Relaxed crystal structures

Sr2SiO4 (Pnma), relaxed in r2SCAN+rVV10:
{"group": "Pnma", "cell": {"a": 7.054, "b": 5.572, "c": 9.761}, "sites": [["Sr", "4c", 0.005, 0.25, 0.1958], ["Sr", "4c", 0.346, 0.25, 0.9231], ["Si", "4c", 0.2782, 0.25, 0.5795], ["O", "4c", 0.0073, 0.25, 0.9244], ["O", "4c", 0.1845, 0.25, 0.4251], ["O", "8d", 0.1965, 0.0113, 0.6551]]}

Tl2CrO4 (Pnma), relaxed in r2SCAN+rVV10:
{"group": "Pnma", "cell": {"a": 7.832, "b": 5.813, "c": 10.591}, "sites": [["Tl", "4c", 0.0121, 0.25, 0.2065], ["Tl", "4c", 0.3249, 0.25, 0.9177], ["Cr", "4c", 0.276, 0.25, 0.5762], ["O", "4c", 0.2224, 0.25, 0.4253], ["O", "4c", 0.4849, 0.25, 0.5885], ["O", "8d", 0.1977, 0.016, 0.6418]]}

Rb2CrO4 (Pnma), relaxed in r2SCAN+rVV10:
{"group": "Pnma", "cell": {"a": 7.942, "b": 5.964, "c": 10.586}, "sites": [["Rb", "4c", 0.0193, 0.25, 0.195], ["Rb", "4c", 0.3334, 0.25, 0.9076], ["Cr", "4c", 0.2646, 0.25, 0.5782], ["O", "4c", 0.2064, 0.25, 0.4291], ["O", "4c", 0.4705, 0.25, 0.5891], ["O", "8d", 0.1882, 0.0253, 0.6468]]}

K2CrO4 (Pnma), relaxed in r2SCAN+rVV10:
{"group": "Pnma", "cell": {"a": 7.585, "b": 5.773, "c": 10.237}, "sites": [["K", "4c", 0.0176, 0.25, 0.1962], ["K", "4c", 0.3369, 0.25, 0.9107], ["Cr", "4c", 0.2687, 0.25, 0.5769], ["O", "4c", 0.204, 0.25, 0.4236], ["O", "4c", 0.4842, 0.25, 0.5859], ["O", "8d", 0.1894, 0.0185, 0.6486]]}

KBaAsO4 (Pnma), relaxed in r2SCAN+rVV10:
{"group": "Pnma", "cell": {"a": 7.729, "b": 5.83, "c": 10.278}, "sites": [["K", "4c", 0.1613, 0.25, 0.0817], ["Ba", "4c", 0.4921, 0.25, 0.8031], ["As", "4c", 0.2304, 0.25, 0.4189], ["O", "4c", 0.0112, 0.25, 0.4199], ["O", "4c", 0.3078, 0.25, 0.5737], ["O", "8d", 0.1981, 0.5117, 0.8426]]}

KSrVO4 (Pnma), relaxed in r2SCAN+rVV10:
{"group": "Pnma", "cell": {"a": 7.4, "b": 5.765, "c": 9.924}, "sites": [["K", "4c", 0.1511, 0.25, 0.0797], ["Sr", "4c", -0.0029, 0.25, 0.6979], ["V", "4c", 0.2243, 0.25, 0.4172], ["O", "4c", 0.3156, 0.25, 0.5762], ["O", "4c", 0.4968, 0.25, 0.0664], ["O", "8d", 0.2095, 0.5061, 0.832]]}

Cs2Sn2O3 (Pnma), relaxed in r2SCAN:
{"group": "Pnma", "cell": {"a": 14.125, "b": 6.123, "c": 8.988}, "sites": [["Cs", "4c", 0.0979, 0.25, 0.1567], ["Cs", "4c", 0.3638, 0.25, 0.9543], ["Sn", "4c", 0.1363, 0.25, 0.7021], ["Sn", "4c", 0.3048, 0.25, 0.4031], ["O", "4c", 0.1671, 0.25, 0.4796], ["O", "8d", 0.226, 0.5027, 0.7541]]}
